Relaxed point defects in Sn5B2O13 (P2)

Each is one defect in a periodic cell, named by the atoms that it adds and removes. Nearby atoms may have rearranged, and its site needn't be the most stable one. Unless it was free, the lattice is the bulk crystal's, which may come from another functional.

One O vacancy (B16O103Sn40, charge +2), loosely relaxed in r2SCAN:
159
Lattice="6.7044 -6.4363 0.0088 6.7044 6.4363 0.0088 2.7253 0 21.4302" pbc="T T T"
O 5.091 -3.246 0.344
O 5.053 0.007 0.325
O 5.068 3.255 0.341
O 11.761 0.016 0.386
Sn 4.994 -1.619 1.534
Sn 4.986 1.638 1.537
O 2.958 -1.639 1.567
O 9.632 -1.623 1.602
Sn 11.687 -1.59 1.617
Sn 8.378 0.005 1.634
O 2.953 1.63 1.56
O 9.627 1.628 1.557
Sn 11.671 1.613 1.635
Sn 8.328 3.228 1.747
Sn 8.334 -3.226 1.754
O 7.039 -1.562 1.827
Sn 1.706 -0.002 1.763
O 7.025 1.572 1.806
O 7.034 4.888 1.824
O 7.018 -4.878 1.914
O 4.874 0.015 2.921
O 4.888 -3.195 2.972
O 11.242 0.02 3.012
O 4.927 3.246 2.975
O 8.67 -3.32 3.735
O 2.226 -0.068 3.712
O 8.583 3.031 3.734
O 8.904 0.025 3.841
B 10.402 0.008 4.143
B 5.229 0.122 4.232
B 5.284 -3.059 4.328
B 5.324 3.435 4.333
O 6.554 -2.55 4.504
O 6.552 0.354 4.51
O 6.553 4.026 4.507
B 7.813 -3.062 4.708
B 7.771 3.43 4.704
B 7.868 0.119 4.798
B 2.724 0.004 4.906
O 4.205 0.028 5.204
O 4.451 -3.314 5.322
O 10.888 -0.054 5.341
O 4.534 3.042 5.324
O 1.864 0.015 6.025
O 8.197 -3.202 6.064
O 8.219 0.008 6.109
O 8.158 3.237 6.061
O 6.078 -4.886 7.138
O 6.057 -1.564 7.226
O 6.063 4.885 7.224
Sn 4.765 -3.234 7.322
Sn 11.391 -0.003 7.317
O 6.067 1.567 7.25
Sn 4.768 3.225 7.33
Sn 8.127 -4.833 7.386
O 3.46 -1.627 7.431
Sn 8.114 4.839 7.399
Sn 8.1 -1.624 7.475
O 10.132 -1.64 7.461
Sn 4.719 0.001 7.459
O 3.463 1.624 7.479
Sn 8.105 1.634 7.47
O 10.133 1.626 7.472
O 1.342 0.004 8.632
O 8.012 -3.254 8.667
O 8.049 0.002 8.684
O 8.033 3.25 8.672
O 4.823 -3.215 9.384
O 11.491 0.003 9.385
O 4.823 3.212 9.394
O 4.797 -0.005 9.464
O 6.804 -4.836 10.723
O 9.398 -4.83 10.669
Sn 8.094 -3.227 10.739
O 6.809 -1.612 10.727
O 9.393 -1.618 10.657
Sn 11.455 -1.608 10.718
Sn 1.393 0 10.722
Sn 8.101 0 10.749
O 6.808 1.609 10.728
O 9.392 1.617 10.659
Sn 11.452 1.607 10.719
Sn 8.092 3.224 10.743
O 6.807 4.836 10.72
O 9.399 4.828 10.666
Sn 4.753 -1.625 10.767
Sn 4.753 1.62 10.766
O 11.42 -3.203 12.038
O 4.72 -0.003 12.047
O 11.413 -0.002 12.017
O 11.419 3.199 12.036
O 8.112 -3.214 12.774
O 8.115 0.004 12.778
O 14.82 0.006 12.783
O 8.111 3.224 12.776
Sn 8.081 -4.816 14.044
O 6.049 -1.619 14.011
Sn 8.081 -1.599 14.046
O 12.754 -1.615 14.012
O 6.049 1.604 14.01
Sn 8.081 1.622 14.045
O 12.753 1.601 14.015
Sn 8.081 4.84 14.043
O 10.122 -4.828 14.085
Sn 11.448 -3.219 14.132
O 10.119 -1.612 14.078
Sn 4.744 -0.005 14.137
Sn 11.447 -0.005 14.11
O 10.12 1.607 14.077
Sn 11.448 3.211 14.132
O 10.122 4.823 14.083
O 8.02 -3.195 15.391
O 8.016 0.025 15.388
O 14.729 0.025 15.403
O 8.021 3.245 15.389
O 11.588 -3.38 16.132
O 4.884 -0.162 16.138
O 11.576 -0.156 16.113
O 11.579 3.061 16.135
B 8.356 0.233 16.746
B 8.358 3.455 16.748
B 8.359 -2.992 16.751
B 15.065 0.229 16.766
O 9.561 0.888 16.947
O 9.569 -5.561 16.965
O 9.568 -2.346 16.959
O 9.562 4.11 16.954
B 10.788 -2.995 17.102
B 4.086 0.232 17.11
B 10.784 0.238 17.086
B 10.785 3.467 17.103
O 7.524 -3.384 17.698
O 7.524 -0.166 17.694
O 14.229 -0.161 17.713
O 7.526 3.058 17.696
O 11.159 -3.202 18.47
O 4.456 0.032 18.478
O 11.154 0.033 18.451
O 11.154 3.27 18.471
Sn 7.699 -3.22 19.673
Sn 7.693 0.006 19.663
Sn 14.399 0.007 19.693
Sn 7.7 3.233 19.669
O 9.021 -4.827 19.767
Sn 4.359 -1.586 19.848
O 9.019 -1.605 19.761
Sn 11.063 -1.604 19.801
Sn 4.36 1.622 19.842
O 9.018 1.62 19.758
Sn 11.063 1.64 19.798
O 9.019 4.845 19.77
O 6.402 -1.613 19.88
O 13.1 -1.605 19.885
O 6.402 1.619 19.875
O 13.1 1.61 19.88
O 10.977 -3.205 21.121
O 4.311 0.017 21.125
O 11 0.009 21.052
O 10.978 3.223 21.114

One B vacancy (B15O104Sn40, charge -3), loosely relaxed in r2SCAN:
159
Lattice="6.7044 -6.4363 0.0088 6.7044 6.4363 0.0088 2.7253 0 21.4302" pbc="T T T"
O 5.091 -3.25 0.31
O 5.033 3.182 0.338
O 5.083 -0.049 0.352
O 11.756 -0.025 0.354
O 3.004 -1.705 1.413
O 3.01 1.597 1.536
O 7.049 4.711 1.536
O 7.085 -4.818 1.607
O 9.709 -1.634 1.583
Sn 11.75 -1.631 1.646
O 9.695 1.546 1.574
Sn 5.022 1.58 1.615
Sn 11.756 1.605 1.64
Sn 5.008 -1.659 1.658
O 7.074 -1.638 1.67
Sn 8.393 -0.039 1.745
O 7.067 1.565 1.67
Sn 8.41 -3.257 1.768
Sn 8.416 3.187 1.778
Sn 1.687 -0.048 1.866
O 4.876 -3.239 2.934
O 4.944 -0.011 2.987
O 11.761 -0.002 2.983
O 4.939 3.199 2.989
O 8.666 -3.362 3.736
O 1.774 -0.448 3.689
O 8.595 -0.189 3.736
O 8.558 2.933 3.748
B 5.309 0.186 4.349
B 11.988 0.468 4.334
O 5.938 -4.783 4.389
B 5.413 -3.404 4.381
B 5.326 3.411 4.351
O 6.556 -2.47 4.479
O 6.545 0.814 4.495
O 6.542 4.014 4.5
B 7.784 -3.03 4.67
B 7.765 0.203 4.687
B 7.781 3.462 4.685
O 4.407 -3.172 5.326
O 11.443 -0.235 5.33
O 4.509 -0.121 5.344
O 4.518 3.046 5.334
O 8.174 -3.181 6.048
O 8.138 0.036 6.047
O 1.283 0.017 6.143
O 8.141 3.274 6.058
Sn 8.062 -4.855 7.323
Sn 4.672 -3.189 7.264
Sn 4.692 0.01 7.327
Sn 11.453 0.014 7.309
Sn 4.689 3.225 7.325
O 5.998 -4.773 7.43
O 6.04 -1.58 7.392
Sn 8.071 -1.604 7.386
O 10.1 -1.583 7.446
O 6.04 1.622 7.377
O 10.093 1.591 7.45
Sn 8.075 1.653 7.385
Sn 8.06 4.913 7.368
O 3.414 1.62 7.5
O 5.999 4.799 7.479
O 3.404 -1.583 7.553
O 8.062 -3.229 8.657
O 8.045 0.019 8.665
O 8.056 3.256 8.667
O 1.324 0.035 8.757
O 4.727 -3.201 9.411
O 4.757 0.023 9.44
O 11.438 0.014 9.43
O 4.72 3.221 9.438
Sn 8.066 -6.423 10.742
Sn 8.069 -3.214 10.686
Sn 4.714 -1.6 10.705
O 9.363 -1.597 10.726
Sn 11.424 -1.596 10.716
Sn 8.066 0.012 10.694
Sn 4.715 1.622 10.736
O 9.363 1.621 10.729
Sn 11.424 1.63 10.704
Sn 8.071 3.236 10.696
O 6.767 -4.803 10.814
O 9.369 -4.809 10.789
O 6.777 -1.6 10.757
O 6.776 1.625 10.766
O 6.768 4.829 10.807
O 9.368 4.836 10.777
O 11.397 0.015 12.044
O 11.406 -3.2 12.063
O 4.71 0.005 12.056
O 11.402 3.231 12.053
O 8.097 -3.196 12.771
O 8.096 0.018 12.766
O 14.798 0.017 12.804
O 8.097 3.234 12.776
Sn 8.077 -4.796 14.033
O 6.048 -1.604 14.025
Sn 8.077 -1.584 14.022
O 12.753 -1.603 14.031
O 6.048 1.612 14.022
Sn 8.077 1.632 14.025
O 12.752 1.617 14.031
Sn 8.077 4.847 14.04
O 10.114 -4.815 14.103
Sn 11.444 -3.208 14.122
O 10.113 -1.595 14.097
Sn 4.739 0.007 14.125
Sn 11.444 0.01 14.105
O 10.112 1.62 14.094
Sn 11.442 3.227 14.116
O 10.112 4.839 14.106
O 8.019 -3.174 15.389
O 8.015 0.038 15.387
O 14.726 0.043 15.406
O 8.017 3.253 15.395
O 11.619 -3.371 16.12
O 4.911 -0.153 16.128
O 11.609 -0.148 16.105
O 11.603 3.073 16.12
B 8.389 -2.987 16.75
B 8.382 0.234 16.75
B 15.096 0.23 16.767
B 8.385 3.451 16.756
O 9.604 -5.557 16.928
O 9.605 -2.345 16.918
O 9.597 0.883 16.911
O 9.593 4.107 16.921
B 10.818 -3.004 17.108
B 4.113 0.221 17.118
B 10.811 0.226 17.089
B 10.811 3.456 17.11
O 7.583 -3.398 17.705
O 7.583 -0.174 17.711
O 14.295 -0.185 17.725
O 7.584 3.036 17.715
O 11.167 -0.001 18.437
O 11.169 -3.228 18.455
O 4.458 -0.003 18.467
O 11.161 3.234 18.457
O 9.067 -4.865 19.714
Sn 7.738 -3.262 19.709
O 9.067 -1.643 19.701
Sn 7.734 -0.048 19.723
Sn 14.45 -0.044 19.733
O 9.06 1.566 19.722
Sn 7.736 3.174 19.72
O 9.065 4.785 19.736
O 6.431 -1.653 19.794
O 13.137 -1.65 19.81
Sn 11.103 -1.635 19.836
O 6.433 1.561 19.813
Sn 11.104 1.582 19.829
O 13.138 1.559 19.799
Sn 4.399 -1.633 19.905
Sn 4.396 1.574 19.883
O 11.083 -3.229 21.085
O 4.361 -0.024 21.117
O 11.067 -0.034 21.071
O 11.071 3.148 21.081

One B vacancy (B15O104Sn40, charge -1), loosely relaxed in r2SCAN:
159
Lattice="6.7044 -6.4363 0.0088 6.7044 6.4363 0.0088 2.7253 0 21.4302" pbc="T T T"
O 4.932 -3.141 0.348
O 11.717 0.041 0.337
O 4.987 3.238 0.339
O 5.009 0.038 0.356
O 6.994 -4.698 1.54
O 9.66 -1.559 1.574
Sn 11.691 -1.575 1.598
Sn 4.96 -1.549 1.635
O 2.928 1.621 1.596
O 9.653 1.635 1.603
Sn 4.966 1.652 1.62
Sn 11.679 1.666 1.594
O 7.014 4.814 1.595
Sn 8.363 -3.163 1.739
O 7.015 -1.561 1.681
O 2.911 -1.508 1.729
Sn 8.342 0.037 1.745
Sn 1.54 0.075 1.737
O 7.022 1.651 1.698
Sn 8.356 3.261 1.77
O 11.753 0.033 2.94
O 4.924 -3.158 2.98
O 4.925 0.072 3.002
O 4.901 3.271 2.973
O 8.639 -3.329 3.7
O 8.606 -0.149 3.721
O 1.105 0.093 3.711
O 8.61 3.1 3.745
O 6.771 -5.458 4.253
B 5.356 -3.006 4.336
B 12.262 0.235 4.259
B 5.312 3.416 4.339
B 5.344 0.221 4.358
O 6.584 -2.381 4.468
O 6.572 0.848 4.5
O 6.54 4.013 4.488
B 7.797 -3.034 4.675
B 7.785 0.205 4.697
B 7.767 3.436 4.716
O 4.602 -3.435 5.327
O 4.58 -0.225 5.333
O 11.534 -0.112 5.296
O 4.534 3.003 5.322
O 8.15 -3.242 6.026
O 8.15 -0.02 6.041
O 8.128 3.197 6.062
O 1.496 -0.107 6.176
Sn 8.128 -4.945 7.323
Sn 4.76 -3.285 7.34
Sn 4.727 -0.065 7.341
Sn 11.495 -0.054 7.316
Sn 4.744 3.159 7.33
O 6.07 -4.864 7.386
O 6.086 -1.659 7.362
Sn 8.117 -1.668 7.398
O 10.146 -1.64 7.384
O 6.078 1.546 7.364
O 10.146 1.533 7.414
Sn 8.115 1.578 7.4
O 6.047 4.744 7.424
Sn 8.119 4.833 7.431
O 3.475 -1.703 7.51
O 3.469 1.561 7.466
O 8.111 -3.299 8.638
O 8.094 -0.048 8.662
O 8.096 3.178 8.675
O 1.371 -0.032 8.768
O 4.777 -3.275 9.432
O 4.778 -0.051 9.432
O 11.466 -0.046 9.426
O 4.755 3.165 9.425
Sn 8.101 -3.272 10.684
Sn 4.744 -1.661 10.728
O 6.806 -1.659 10.734
O 9.392 -1.653 10.714
Sn 11.453 -1.657 10.721
Sn 8.097 -0.046 10.704
Sn 4.745 1.561 10.728
O 6.805 1.566 10.743
O 9.392 1.563 10.726
Sn 11.452 1.561 10.735
Sn 8.101 3.176 10.719
O 6.798 -4.86 10.794
O 9.4 -4.863 10.773
O 6.801 4.774 10.783
O 9.396 4.777 10.762
Sn 8.097 6.398 10.751
O 11.436 -3.256 12.053
O 4.738 -0.045 12.05
O 11.426 -0.047 12.051
O 11.426 3.175 12.062
O 8.102 -3.24 12.765
O 8.101 -0.028 12.768
O 14.804 -0.032 12.804
O 8.101 3.187 12.784
Sn 8.084 -4.838 14.024
O 6.052 -1.637 14.04
Sn 8.083 -1.631 14.018
O 12.757 -1.638 14.049
O 6.054 1.581 14.037
Sn 8.083 1.583 14.028
O 12.757 1.581 14.045
Sn 8.083 4.801 14.042
O 10.118 -4.851 14.091
Sn 11.447 -3.243 14.116
O 10.119 -1.633 14.092
Sn 4.744 -0.023 14.12
Sn 11.449 -0.024 14.122
O 10.119 1.581 14.094
Sn 11.447 3.194 14.127
O 10.118 4.804 14.101
O 8.023 -3.216 15.391
O 8.022 -0.005 15.392
O 14.729 0.006 15.403
O 8.024 3.211 15.399
O 11.572 -3.383 16.127
O 4.867 -0.165 16.131
O 11.576 -0.164 16.133
O 11.571 3.052 16.138
B 8.359 -2.983 16.748
B 8.361 0.231 16.748
B 15.068 0.239 16.756
B 8.359 3.445 16.755
O 9.564 -5.528 16.935
O 9.564 -2.32 16.934
O 9.563 0.899 16.93
O 9.56 4.111 16.945
B 10.782 -2.972 17.099
B 4.076 0.253 17.1
B 10.783 0.252 17.101
B 10.781 3.466 17.11
O 7.533 -3.355 17.708
O 7.542 -0.143 17.712
O 14.247 -0.143 17.717
O 7.531 3.069 17.71
O 11.144 -3.161 18.461
O 4.427 0.061 18.464
O 11.141 0.065 18.465
O 11.145 3.278 18.473
Sn 7.688 -3.177 19.7
Sn 7.699 0.032 19.705
Sn 14.408 0.033 19.703
Sn 7.686 3.249 19.698
O 9.02 -4.779 19.76
Sn 4.355 -1.565 19.842
O 6.388 -1.569 19.831
O 9.024 -1.575 19.752
Sn 11.066 -1.561 19.829
O 13.1 -1.574 19.835
O 6.392 1.63 19.834
O 9.024 1.646 19.756
O 13.101 1.637 19.84
Sn 4.356 1.656 19.841
Sn 11.066 1.656 19.848
O 9.023 4.851 19.753
O 11.062 -3.164 21.084
O 4.32 0.038 21.087
O 11.026 0.04 21.091
O 11.072 3.256 21.107

One B vacancy (B15O104Sn40, charge -2, atomic moments summing to 0.8 μB), loosely relaxed in r2SCAN:
159
Lattice="6.7044 -6.4363 0.0088 6.7044 6.4363 0.0088 2.7253 0 21.4302" pbc="T T T"
O 5.072 -3.238 0.323
O 5.055 3.193 0.348
O 5.066 -0.052 0.362
O 11.772 -0.02 0.356
O 3.002 1.582 1.536
O 7.091 -4.846 1.649
O 2.987 -1.655 1.553
O 9.708 -1.634 1.579
Sn 11.744 -1.623 1.648
Sn 5.024 1.583 1.617
O 9.689 1.554 1.568
Sn 11.743 1.607 1.639
O 7.069 4.77 1.618
Sn 5.024 -1.653 1.673
O 7.08 -1.64 1.671
O 7.067 1.573 1.671
Sn 8.413 -3.249 1.769
Sn 1.677 -0.028 1.755
Sn 8.394 -0.037 1.752
Sn 8.406 3.179 1.766
O 4.882 -3.243 2.933
O 4.955 0 2.99
O 11.747 0.001 2.983
O 4.946 3.208 2.984
O 8.666 -3.406 3.731
O 2.003 -0.404 3.681
O 8.604 -0.191 3.736
O 8.568 2.979 3.74
B 11.945 0.472 4.342
B 5.333 3.428 4.349
O 5.93 -4.797 4.393
B 5.419 -3.407 4.385
B 5.326 0.199 4.355
O 6.568 -2.481 4.459
O 6.562 0.825 4.489
O 6.553 4.043 4.481
B 7.792 -3.043 4.668
B 7.775 0.2 4.694
B 7.77 3.444 4.693
O 4.416 -3.162 5.323
O 11.404 -0.236 5.33
O 4.523 -0.113 5.342
O 4.537 3.051 5.331
O 8.174 -3.19 6.041
O 8.138 0.026 6.05
O 1.288 0.005 6.093
O 8.121 3.252 6.055
Sn 8.057 -4.871 7.309
Sn 4.671 -3.197 7.269
Sn 4.689 0.005 7.333
Sn 11.439 0.006 7.318
Sn 4.687 3.218 7.33
O 5.997 -4.787 7.407
O 6.036 -1.587 7.382
Sn 8.066 -1.616 7.393
O 10.095 -1.595 7.444
O 6.036 1.615 7.373
Sn 8.07 1.641 7.4
O 10.089 1.589 7.443
Sn 8.054 4.909 7.359
O 3.396 -1.589 7.531
O 3.406 1.613 7.48
O 5.996 4.798 7.456
O 8.054 -3.248 8.648
O 1.321 0.028 8.733
O 8.042 0.007 8.668
O 8.05 3.258 8.661
O 4.728 -3.208 9.407
O 4.753 0.018 9.434
O 11.435 0.007 9.428
O 4.722 3.218 9.435
Sn 8.066 -6.423 10.732
Sn 8.068 -3.22 10.686
Sn 4.713 -1.605 10.698
O 9.361 -1.603 10.724
Sn 11.423 -1.6 10.719
Sn 8.066 0.009 10.703
Sn 4.714 1.618 10.731
O 9.362 1.617 10.726
Sn 11.423 1.623 10.703
Sn 8.07 3.231 10.698
O 6.767 -4.81 10.807
O 9.369 -4.815 10.78
O 6.776 -1.605 10.753
O 6.775 1.621 10.763
O 6.771 4.829 10.8
O 9.365 4.834 10.769
O 4.708 0 12.046
O 11.395 0.012 12.045
O 11.4 3.227 12.045
O 11.406 -3.205 12.059
O 8.097 -3.198 12.769
O 8.094 0.014 12.771
O 14.799 0.013 12.798
O 8.096 3.23 12.776
Sn 8.076 -4.8 14.026
O 6.046 -1.607 14.024
Sn 8.076 -1.588 14.023
O 12.75 -1.605 14.035
O 6.046 1.611 14.023
Sn 8.075 1.629 14.026
O 12.751 1.613 14.032
Sn 8.076 4.845 14.035
O 10.113 -4.817 14.105
Sn 11.443 -3.212 14.12
O 10.113 -1.598 14.103
Sn 4.738 0.006 14.112
Sn 11.443 0.009 14.11
O 10.111 1.618 14.1
Sn 11.441 3.223 14.11
O 10.112 4.836 14.108
O 8.018 -3.179 15.392
O 8.016 0.036 15.394
O 14.723 0.04 15.405
O 8.015 3.252 15.398
O 11.612 -3.369 16.123
O 4.903 -0.149 16.118
O 11.605 -0.147 16.116
O 11.602 3.07 16.118
B 8.383 -2.988 16.75
B 8.38 0.233 16.754
B 15.088 0.232 16.763
B 8.381 3.448 16.757
O 9.595 -5.553 16.932
O 9.597 -2.343 16.93
O 9.592 0.884 16.929
O 9.591 4.102 16.932
B 10.812 -2.996 17.105
B 4.105 0.227 17.101
B 10.808 0.228 17.098
B 10.807 3.446 17.102
O 7.575 -3.398 17.709
O 7.578 -0.174 17.718
O 14.287 -0.184 17.724
O 7.579 3.033 17.718
O 11.171 -3.218 18.459
O 4.46 0.005 18.456
O 11.167 0.004 18.453
O 11.163 3.223 18.457
O 9.066 -4.86 19.73
Sn 7.737 -3.255 19.706
O 9.065 -1.64 19.723
Sn 7.737 -0.043 19.721
Sn 14.444 -0.036 19.723
O 9.061 1.574 19.75
Sn 7.736 3.18 19.715
O 9.063 4.792 19.74
O 6.43 -1.647 19.81
Sn 11.102 -1.629 19.843
O 13.138 -1.647 19.828
O 6.435 1.566 19.828
Sn 11.104 1.588 19.844
O 13.137 1.567 19.82
Sn 4.397 -1.631 19.851
Sn 4.398 1.591 19.853
O 11.075 -3.235 21.094
O 4.364 -0.027 21.087
O 11.065 -0.029 21.086
O 11.077 3.181 21.091

One Sn vacancy (B16O104Sn39, charge -4), loosely relaxed in r2SCAN:
159
Lattice="6.7044 -6.4363 0.0088 6.7044 6.4363 0.0088 2.7253 0 21.4302" pbc="T T T"
O 5.048 -3.17 0.317
O 11.749 0.049 0.324
O 5.056 0.053 0.321
O 5.063 3.274 0.32
O 2.979 -1.566 1.518
O 9.679 -1.555 1.515
O 2.984 1.665 1.464
O 9.676 1.657 1.55
O 7.048 -4.777 1.583
Sn 5.009 -1.555 1.608
O 7.051 -1.543 1.611
Sn 11.711 -1.549 1.62
Sn 5.007 1.669 1.607
Sn 11.714 1.66 1.62
O 7.056 4.884 1.65
Sn 8.374 -3.165 1.71
O 7.057 1.669 1.658
Sn 1.682 0.069 1.751
Sn 8.384 0.053 1.77
Sn 8.386 3.279 1.786
O 4.933 -3.157 2.928
O 4.941 0.069 2.936
O 11.599 0.062 2.945
O 4.911 3.284 2.935
O 8.592 -3.36 3.628
O 8.613 -0.164 3.726
O 2.004 -0.08 3.667
O 8.648 3.084 3.744
O 6.611 -5.644 4.341
B 5.369 -2.978 4.316
B 5.355 0.218 4.325
B 12.083 0.201 4.33
B 5.349 3.431 4.319
O 6.569 -2.315 4.379
O 6.581 0.859 4.415
O 6.583 4.04 4.38
B 7.841 -2.879 4.652
B 1.111 0.133 4.681
B 7.78 0.207 4.714
B 7.79 3.437 4.719
O 4.592 -3.408 5.27
O 4.598 -0.233 5.279
O 11.314 -0.239 5.29
O 4.591 2.997 5.28
O 8.306 -2.944 5.889
O 1.343 -0.315 5.898
O 8.099 -0.004 6.036
O 8.079 3.202 6.048
Sn 4.754 -3.316 7.32
Sn 4.642 -0.044 7.326
Sn 11.476 -0.041 7.333
Sn 4.615 3.119 7.328
Sn 8.069 -1.755 7.435
O 3.413 -1.724 7.423
O 6.004 -1.632 7.358
O 6.067 1.55 7.363
O 10.047 1.545 7.423
O 12.652 1.545 7.408
Sn 8.057 1.571 7.413
O 5.991 4.7 7.388
Sn 8.053 4.884 7.428
O 10.13 -1.614 7.475
O 3.465 1.524 7.509
O 8.034 -3.191 8.745
O 1.327 -0.13 8.74
O 8.04 -0.066 8.682
O 8.055 3.187 8.689
O 4.716 -3.253 9.47
O 4.762 -0.083 9.471
O 11.428 -0.068 9.482
O 4.749 3.182 9.473
Sn 8.075 -3.268 10.657
Sn 8.075 -0.051 10.694
Sn 4.704 1.554 10.692
Sn 11.445 1.557 10.709
Sn 8.073 3.181 10.698
Sn 8.072 6.397 10.66
Sn 4.723 -1.664 10.752
Sn 11.427 -1.66 10.755
O 6.777 1.563 10.795
O 9.371 1.564 10.774
O 6.773 -4.87 10.888
O 9.376 -4.875 10.858
O 6.771 -1.633 10.899
O 9.379 -1.633 10.866
O 6.769 4.76 10.9
O 9.379 4.762 10.871
O 11.415 -3.281 12.092
O 4.71 -0.033 12.086
O 11.409 -0.032 12.097
O 11.41 3.155 12.099
O 8.097 -3.253 12.78
O 8.096 -0.016 12.796
O 14.8 -0.038 12.79
O 8.096 3.161 12.798
Sn 8.082 -4.858 13.986
Sn 8.081 -1.64 13.987
Sn 8.081 1.578 14.033
Sn 8.081 4.797 13.989
Sn 11.443 -3.257 14.119
O 12.756 -1.651 14.093
O 6.051 -1.648 14.082
O 10.114 -1.642 14.14
Sn 4.737 -0.036 14.115
Sn 11.446 -0.036 14.126
O 6.052 1.568 14.095
O 12.758 1.569 14.105
Sn 11.448 3.18 14.131
O 10.114 4.789 14.143
O 10.112 -4.862 14.154
O 10.115 1.575 14.161
O 8.031 -3.22 15.394
O 8.032 -0.015 15.408
O 14.739 -0.005 15.404
O 8.034 3.223 15.405
O 11.569 -3.382 16.138
O 4.863 -0.172 16.134
O 11.566 -0.168 16.146
O 11.571 3.053 16.152
B 8.357 -2.983 16.735
B 8.357 0.226 16.749
B 15.063 0.232 16.746
B 8.361 3.458 16.747
O 9.562 -5.548 16.965
O 9.561 -2.324 16.958
O 9.558 0.889 16.97
O 9.565 4.114 16.971
B 10.784 -2.965 17.105
B 4.08 0.246 17.102
B 10.784 0.253 17.113
B 10.787 3.472 17.12
O 7.529 -3.345 17.707
O 7.523 -0.13 17.715
O 14.232 -0.129 17.715
O 7.53 3.092 17.712
O 11.164 -3.145 18.466
O 4.462 0.066 18.463
O 11.168 0.079 18.475
O 11.164 3.29 18.482
O 9.047 -4.777 19.719
Sn 7.719 -3.167 19.69
O 9.046 -1.555 19.721
Sn 7.717 0.051 19.696
Sn 14.422 0.052 19.697
O 9.046 1.661 19.73
Sn 7.719 3.271 19.694
O 9.047 4.879 19.726
O 6.416 -1.565 19.832
O 13.119 -1.563 19.834
Sn 11.086 -1.545 19.836
Sn 4.381 1.661 19.829
O 6.415 1.656 19.825
O 13.12 1.656 19.837
Sn 4.382 -1.556 19.851
Sn 11.087 1.668 19.86
O 11.038 -3.161 21.063
O 4.341 0.051 21.076
O 11.045 0.054 21.092
O 11.042 3.269 21.103
